Relaxed structures from a DFT study of Sn(NMe2)4 adsorbed on bare MgO(100)

They can include metastable forms and reference structures, such as a clean host or a free molecule. Learned potentials proposed many of the starting structures, and made any amorphous part.

A slab (C8H24Mg48N4O48Sn), relaxed in r2SCAN+rVV10 with the first 32 atoms held:
133
Lattice="11.8655 0 0 0 11.8655 0 0 0 28" pbc="T T F"
O 1.464 1.476 5
O 4.431 1.476 5
O 7.397 1.476 5
O 10.364 1.476 5
Mg 2.948 2.96 5.04
Mg 5.915 2.96 5.04
Mg 8.881 2.96 5.04
Mg 11.847 2.96 5.04
O 1.464 4.442 5
O 4.431 4.442 5
O 7.397 4.442 5
O 10.364 4.442 5
Mg 2.948 5.926 5.04
Mg 5.915 5.926 5.04
Mg 8.881 5.926 5.04
Mg 11.847 5.926 5.04
O 1.464 7.408 5
O 4.431 7.408 5
O 7.397 7.408 5
O 10.364 7.408 5
Mg 2.948 8.892 5.04
Mg 5.915 8.892 5.04
Mg 8.881 8.892 5.04
Mg 11.847 8.892 5.04
O 1.464 10.375 5
O 4.431 10.375 5
O 7.397 10.375 5
O 10.364 10.375 5
Mg 2.948 11.859 5.04
Mg 5.915 11.859 5.04
Mg 8.881 11.859 5.04
Mg 11.847 11.859 5.04
Mg 1.456 1.485 7.131
Mg 4.427 1.473 7.113
Mg 7.393 1.472 7.112
Mg 10.374 1.484 7.129
O 2.947 2.956 7.117
O 5.913 2.952 7.109
O 8.901 2.979 7.136
Mg 4.428 4.441 7.108
Mg 7.406 4.453 7.127
Mg 10.375 4.454 7.083
O 2.95 5.923 7.112
O 5.913 5.928 7.111
Mg 1.466 7.411 7.114
Mg 4.433 7.413 7.11
Mg 7.407 7.399 7.132
O 2.956 8.901 7.103
O 5.915 8.893 7.116
O 8.877 8.891 7.117
O 11.843 8.894 7.112
Mg 1.468 10.377 7.11
Mg 4.433 10.377 7.111
Mg 7.394 10.372 7.113
Mg 10.362 10.373 7.109
O 2.95 11.858 7.115
O 5.914 11.858 7.118
O 8.873 11.858 7.109
O 11.848 11.857 7.112
O 11.826 2.979 7.159
Mg 1.447 4.435 7.155
O 8.9 5.905 7.157
O 11.832 5.91 7.165
Mg 10.355 7.391 7.154
O 1.482 1.447 9.235
O 4.434 1.476 9.236
O 7.391 1.471 9.246
O 10.336 1.458 9.192
Mg 8.848 2.926 9.185
Mg 2.952 2.954 9.186
Mg 5.904 2.959 9.178
O 1.485 4.434 9.244
O 4.433 4.442 9.237
O 7.38 4.417 9.184
Mg 2.963 5.932 9.179
Mg 5.906 5.924 9.176
O 4.433 7.409 9.233
O 7.369 7.425 9.241
O 10.351 7.427 9.242
O 1.506 7.451 9.177
Mg 2.955 8.9 9.174
Mg 5.91 8.893 9.195
Mg 8.874 8.896 9.186
Mg 11.852 8.908 9.18
O 1.464 10.378 9.234
O 4.432 10.376 9.237
O 7.396 10.378 9.237
O 10.363 10.377 9.237
Mg 8.88 11.848 9.181
Mg 2.948 11.855 9.193
Mg 5.911 11.856 9.197
Mg 11.845 11.851 9.179
Mg 0.061 6.006 9.312
Mg 0.01 2.894 9.405
Mg 8.815 5.95 9.412
O 10.364 4.441 9.663
H 1.985 5.034 11.493
H 10.866 7.906 11.481
N 11.606 2.815 11.634
H 7.871 3.653 11.635
N 0.256 6.224 11.563
H 0.726 8.257 11.647
H 9.684 1.898 11.717
N 8.721 5.611 11.654
H 2.267 6.772 11.679
H 11.042 0.787 11.823
H 6.71 4.964 11.768
H 1.792 3.231 11.938
Sn 10.678 4.736 11.869
C 1.626 5.934 11.989
C 11.782 7.589 11.974
C 10.689 1.781 12.13
C 7.709 4.636 12.086
H 9.097 7.645 12.104
H 1.294 1.585 12.305
C 0.992 2.637 12.375
H 7.451 7.099 12.4
C 8.506 6.807 12.47
H 1.75 5.815 13.073
H 11.675 7.723 13.058
H 10.626 1.782 13.225
H 7.685 4.521 13.175
H 0.892 2.9 13.437
H 8.742 6.647 13.532
N 10.661 4.588 13.969
H 9.16 3.108 14.083
H 0.192 6.121 14.308
C 9.673 3.839 14.708
C 11.276 5.57 14.826
H 8.897 4.483 15.163
H 10.559 6.308 15.231
H 10.142 3.286 15.54
H 11.748 5.082 15.696

A slab (C8H24Mg48N4O48Sn), relaxed in r2SCAN+rVV10 with the first 32 atoms held:
133
Lattice="11.8655 0 0 0 11.8655 0 0 0 28" pbc="T T F"
O 1.464 1.476 5
O 4.431 1.476 5
O 7.397 1.476 5
O 10.364 1.476 5
Mg 2.948 2.96 5.04
Mg 5.915 2.96 5.04
Mg 8.881 2.96 5.04
Mg 11.847 2.96 5.04
O 1.464 4.442 5
O 4.431 4.442 5
O 7.397 4.442 5
O 10.364 4.442 5
Mg 2.948 5.926 5.04
Mg 5.915 5.926 5.04
Mg 8.881 5.926 5.04
Mg 11.847 5.926 5.04
O 1.464 7.408 5
O 4.431 7.408 5
O 7.397 7.408 5
O 10.364 7.408 5
Mg 2.948 8.892 5.04
Mg 5.915 8.892 5.04
Mg 8.881 8.892 5.04
Mg 11.847 8.892 5.04
O 1.464 10.375 5
O 4.431 10.375 5
O 7.397 10.375 5
O 10.364 10.375 5
Mg 2.948 11.859 5.04
Mg 5.915 11.859 5.04
Mg 8.881 11.859 5.04
Mg 11.847 11.859 5.04
O 11.825 0.013 7.141
Mg 1.458 1.487 7.139
Mg 4.431 1.476 7.114
Mg 7.403 1.465 7.139
Mg 10.364 1.476 7.051
O 8.902 2.939 7.141
O 2.946 2.958 7.117
O 5.915 2.963 7.112
Mg 1.459 4.436 7.133
Mg 4.427 4.445 7.116
Mg 10.375 4.436 7.141
Mg 7.389 4.45 7.112
O 2.951 5.928 7.112
O 5.912 5.928 7.114
O 8.877 5.925 7.112
O 11.845 5.924 7.119
Mg 1.468 7.404 7.116
Mg 4.431 7.409 7.113
Mg 7.394 7.413 7.116
Mg 10.364 7.409 7.114
O 2.95 8.889 7.114
O 5.911 8.889 7.112
O 8.882 8.893 7.118
O 11.85 8.893 7.112
Mg 1.473 10.367 7.112
Mg 4.435 10.373 7.116
Mg 7.403 10.381 7.133
Mg 10.353 10.382 7.141
O 2.947 11.855 7.112
O 5.915 11.86 7.117
O 8.906 0.017 7.162
O 11.821 2.935 7.162
O 1.47 1.445 9.216
O 4.431 1.476 9.234
O 7.392 1.507 9.215
Mg 2.954 2.958 9.2
Mg 5.901 2.964 9.19
Mg 8.825 3.009 9.192
O 4.433 4.443 9.235
O 10.332 4.449 9.227
O 1.492 4.471 9.212
O 7.383 4.458 9.221
Mg 2.951 5.928 9.193
Mg 5.91 5.93 9.196
Mg 8.874 5.941 9.185
Mg 11.849 5.931 9.203
O 1.465 7.411 9.235
O 4.431 7.409 9.235
O 7.397 7.406 9.235
O 10.364 7.409 9.236
Mg 2.952 8.888 9.196
Mg 5.91 8.889 9.193
Mg 8.879 8.886 9.202
Mg 11.853 8.877 9.186
O 7.369 10.347 9.21
O 1.479 10.36 9.222
O 4.428 10.375 9.235
O 10.396 10.369 9.226
Mg 0.037 11.809 9.193
Mg 2.961 11.854 9.19
Mg 5.908 11.86 9.2
Mg 0.042 3.018 9.41
Mg 8.819 11.799 9.408
O 10.363 1.476 9.71
N 0.062 3.014 11.576
H 8.799 4.14 11.558
H 0.063 10.677 11.576
N 8.795 11.802 11.574
H 2.145 3.275 11.679
H 10.754 4.765 11.698
H 9.972 10.052 11.692
H 6.712 11.537 11.672
H 7.244 1.364 11.784
H 1.611 1.583 11.782
Sn 10.36 1.476 11.866
H 0.631 5.006 11.898
H 8.229 9.809 11.893
C 7.487 0.345 12.08
C 1.369 2.601 12.083
C 11.653 4.336 12.134
C 9.072 10.479 12.13
H 7.371 3.579 12.434
C 8.446 3.816 12.542
H 1.483 11.241 12.463
C 0.407 11.004 12.562
N 9.215 2.712 13.045
N 11.499 0.244 13.055
H 7.41 0.267 13.172
H 1.444 2.673 13.175
H 11.536 4.327 13.226
H 8.513 4.693 13.208
H 0.335 10.129 13.229
H 9.189 10.486 13.222
C 0.104 0.702 14.341
H 7.64 2.118 14.341
C 8.732 2.258 14.328
H 1.197 0.842 14.365
H 9.188 1.306 14.609
H 11.511 1.655 14.615
H 8.972 2.988 15.118
H 11.722 11.841 15.132

A slab (C8H24Mg48N4O48Sn), relaxed in r2SCAN+rVV10 with the first 32 atoms held:
133
Lattice="11.8655 0 0 0 11.8655 0 0 0 28" pbc="T T F"
O 1.464 1.476 5
O 4.431 1.476 5
O 7.397 1.476 5
O 10.364 1.476 5
Mg 2.948 2.96 5.04
Mg 5.915 2.96 5.04
Mg 8.881 2.96 5.04
Mg 11.847 2.96 5.04
O 1.464 4.442 5
O 4.431 4.442 5
O 7.397 4.442 5
O 10.364 4.442 5
Mg 2.948 5.926 5.04
Mg 5.915 5.926 5.04
Mg 8.881 5.926 5.04
Mg 11.847 5.926 5.04
O 1.464 7.408 5
O 4.431 7.408 5
O 7.397 7.408 5
O 10.364 7.408 5
Mg 2.948 8.892 5.04
Mg 5.915 8.892 5.04
Mg 8.881 8.892 5.04
Mg 11.847 8.892 5.04
O 1.464 10.375 5
O 4.431 10.375 5
O 7.397 10.375 5
O 10.364 10.375 5
Mg 2.948 11.859 5.04
Mg 5.915 11.859 5.04
Mg 8.881 11.859 5.04
Mg 11.847 11.859 5.04
Mg 1.454 1.485 7.127
Mg 4.435 1.472 7.112
Mg 7.401 1.472 7.113
Mg 10.374 1.486 7.132
O 2.929 2.98 7.136
O 5.915 2.952 7.11
O 8.882 2.955 7.118
Mg 7.4 4.44 7.109
Mg 1.453 4.453 7.082
Mg 4.423 4.453 7.129
O 5.915 5.927 7.112
O 8.879 5.922 7.112
Mg 4.422 7.4 7.131
Mg 7.395 7.412 7.11
Mg 10.362 7.41 7.114
O 2.951 8.891 7.117
O 5.915 8.894 7.115
O 8.872 8.9 7.104
O 11.849 8.894 7.112
Mg 1.466 10.373 7.108
Mg 4.435 10.371 7.113
Mg 7.396 10.377 7.112
Mg 10.36 10.377 7.11
O 2.955 11.857 7.108
O 5.914 11.858 7.118
O 8.879 11.859 7.116
O 11.844 11.857 7.111
O 0.003 2.979 7.157
Mg 10.382 4.434 7.154
O 2.928 5.904 7.159
O 11.862 5.91 7.165
Mg 1.472 7.392 7.155
O 10.348 1.448 9.242
O 1.49 1.458 9.183
O 4.436 1.47 9.246
O 7.395 1.475 9.237
Mg 2.981 2.927 9.185
Mg 5.924 2.958 9.181
Mg 8.877 2.953 9.186
O 4.449 4.415 9.193
O 7.396 4.442 9.237
O 10.345 4.429 9.241
Mg 5.922 5.924 9.179
Mg 8.865 5.931 9.18
O 1.472 7.43 9.244
O 4.46 7.426 9.234
O 7.395 7.409 9.234
O 10.321 7.45 9.177
Mg 2.954 8.897 9.186
Mg 5.917 8.893 9.193
Mg 8.873 8.899 9.175
Mg 11.84 8.908 9.18
O 1.465 10.378 9.237
O 4.431 10.378 9.236
O 7.396 10.376 9.237
O 10.363 10.377 9.234
Mg 2.948 11.849 9.178
Mg 5.917 11.855 9.197
Mg 8.88 11.855 9.195
Mg 11.848 11.85 9.176
Mg 11.766 6.005 9.313
Mg 11.822 2.893 9.414
Mg 3.013 5.955 9.404
O 1.467 4.444 9.666
H 9.875 4.93 11.482
H 0.86 7.934 11.495
H 2.27 1.961 11.627
N 3.093 5.696 11.632
N 11.547 6.197 11.564
H 9.512 6.654 11.65
N 0.306 2.799 11.657
H 4.023 3.781 11.724
H 10.987 8.204 11.683
H 0.967 0.792 11.764
H 5.125 5.147 11.826
Sn 1.176 4.759 11.868
H 2.665 7.747 11.922
C 10.186 5.848 11.976
C 11.829 7.569 11.991
C 1.29 1.793 12.082
H 10.14 3.167 12.125
C 4.133 4.788 12.134
H 4.313 7.26 12.297
H 10.693 1.52 12.408
C 3.262 6.953 12.366
C 10.982 2.576 12.48
H 10.054 5.74 13.059
H 0.083 7.692 13.075
H 1.41 1.769 13.17
H 4.132 4.731 13.229
H 2.997 6.859 13.428
H 11.15 2.807 13.542
N 1.33 4.744 13.968
H 2.818 3.252 14.08
H 11.655 6.132 14.31
C 2.083 3.757 14.706
C 0.346 5.353 14.827
H 1.443 2.976 15.156
H 11.476 4.631 15.232
H 2.632 4.227 15.54
H 0.831 5.826 15.698

The free adsorbate (C8H24N4Sn), relaxed in r2SCAN+rVV10:
37
C8H24N4Sn
Sn -0.001 -0.004 -0.003
C -2.426 0.174 -1.808
N -1.939 0.362 -0.458
C -2.635 1.413 0.253
H -2.386 1.095 -2.413
H -3.474 -0.155 -1.793
H -1.842 -0.592 -2.322
H -3.706 1.18 0.325
H -2.548 2.398 -0.234
H -2.251 1.506 1.271
C 0.411 1.189 2.751
N 0.364 -0.04 1.988
C -0.097 -1.171 2.765
H 0.721 2.021 2.116
H 1.138 1.102 3.57
H -0.558 1.451 3.208
H -1.113 -1.035 3.169
H -0.096 -2.079 2.157
H 0.572 -1.345 3.618
C 2.629 1.485 -0.215
N 1.245 1.459 -0.638
C 1.041 2.034 -1.95
H 2.98 2.522 -0.121
H 2.74 1.005 0.759
H 3.306 0.98 -0.924
H 1.602 1.514 -2.744
H 1.362 3.085 -1.96
H -0.017 2.012 -2.217
C -0.614 -2.879 -0.726
N 0.326 -1.792 -0.895
C 1.69 -2.246 -1.069
H -1.619 -2.492 -0.549
H -0.354 -3.548 0.112
H -0.647 -3.499 -1.633
H 2.361 -1.396 -1.214
H 1.768 -2.883 -1.96
H 2.064 -2.832 -0.214
